Relaxed surfaces of NiZnGa2 (P42/mnm)

Miller indices refer to the conventional cell with roughly a = 6.2 Å, c = 6.3 Å. A slab's termination, or an adsorbate's site, needn't be the most stable one. Unless it was free, the lattice is the bulk crystal's, which may come from another functional.

A (311) slab (48 Ga, 24 Ni and 24 Zn atoms), relaxed in r2SCAN with the first 35 atoms held:
96
Lattice="8.7884 0 0 -4.2058 14.5915 0 0 0 24.9724" pbc="T T F"
Ni 3.858 13.662 10.444
Ga 4.757 2.854 10.759
Ni 0.661 5.559 10.827
Ga 7.031 5.3 10.895
Zn 4.331 0.058 11.004
Zn 2.228 7.353 11.004
Ga -2.574 9.407 11.112
Ni 3.795 9.147 11.18
Ga -0.3 11.852 11.248
Ni 0.599 1.045 11.563
Ga 6.968 0.828 11.721
Ga 0.363 3.357 11.818
Zn 4.394 5.369 11.946
Zn 2.291 12.665 11.946
Ga -0.363 7.381 12.074
Ga 1.82 9.909 12.171
Ni -0.599 9.693 12.329
Ga 4.883 13.477 12.644
Ni 4.993 1.59 12.712
Ga 2.574 1.331 12.78
Zn 6.56 3.384 12.888
Zn 4.457 10.68 12.888
Ga 1.757 5.438 12.997
Ni -0.661 5.178 13.065
Ga 4.031 7.883 13.133
Ni 0.724 11.667 13.448
Ga -1.694 11.451 13.606
Ga 0.489 13.979 13.702
Zn -0.063 1.4 13.83
Zn -2.166 8.695 13.83
Ga 3.968 3.412 13.959
Ga 6.151 5.94 14.055
Ni 3.733 5.724 14.213
Ga 0.426 9.508 14.528
Ni 5.118 12.213 14.596
Zn 0.626 0.657 6.712
Zn 6.847 0.604 7
Ni 0.748 13.696 7.278
Ga 4.36 1.322 7.396
Ga 4.036 5.323 7.432
Zn 4.688 7.676 7.385
Ni -0.574 2.515 7.495
Ga 1.695 2.99 7.48
Ga -1.677 13.908 7.461
Ga -1.677 8.806 7.879
Ni 0.642 9.058 7.909
Ga 0.551 11.345 7.883
Ga 4.309 13.145 8.019
Ga 6.143 3.371 8.114
Zn 6.691 6.081 8.085
Ni 3.747 3.221 8.511
Ga 2.803 9.188 8.659
Zn -0.187 4.38 8.848
Ga 0.35 6.984 8.916
Zn -2.201 11.361 8.852
Ni 5.136 9.462 8.99
Ni -0.514 13.023 9.308
Ga 1.848 13.572 9.272
Ga -0.345 1.318 9.412
Ni 5.084 4.995 9.721
Ga 2.634 4.742 9.929
Zn 2.331 1.865 9.974
Ga 4.807 7.29 10.034
Zn 0.063 9.522 10.071
Ga 4.125 11.321 10.123
Ga -2.522 13.865 10.205
Ga 2.165 7.537 14.749
Ga 2.706 11.859 14.682
Ga 6.122 1.47 14.833
Ga -0.058 3.847 14.831
Zn -0.315 6.696 14.898
Zn -2.203 14.059 14.891
Ni 3.654 1.205 14.952
Ni 5.094 7.632 15.42
Zn -0.17 12.205 15.576
Ga 4.979 9.957 15.833
Ni 8.089 1.791 16.08
Zn 2.582 4.561 16.136
Ga 1.697 1.917 16.151
Ga 4.14 14.05 16.246
Ga 5.032 5.405 16.496
Ni 0.701 8.182 16.546
Ga -1.709 8.316 16.545
Zn 4.433 2.757 16.708
Ni 3.833 11.794 16.722
Zn 2.523 9.759 16.908
Ga 4.028 0.008 17.013
Ni 0.498 3.785 17.049
Zn 3.194 7.166 16.999
Ga 6.951 3.789 17.06
Ga -2.662 12.066 17.262
Ga 0.63 6.023 17.387
Zn 6.317 1.128 17.522
Ga -0.141 10.175 17.558
Ga 1.872 12.379 17.678
Ni -0.445 12.458 17.834
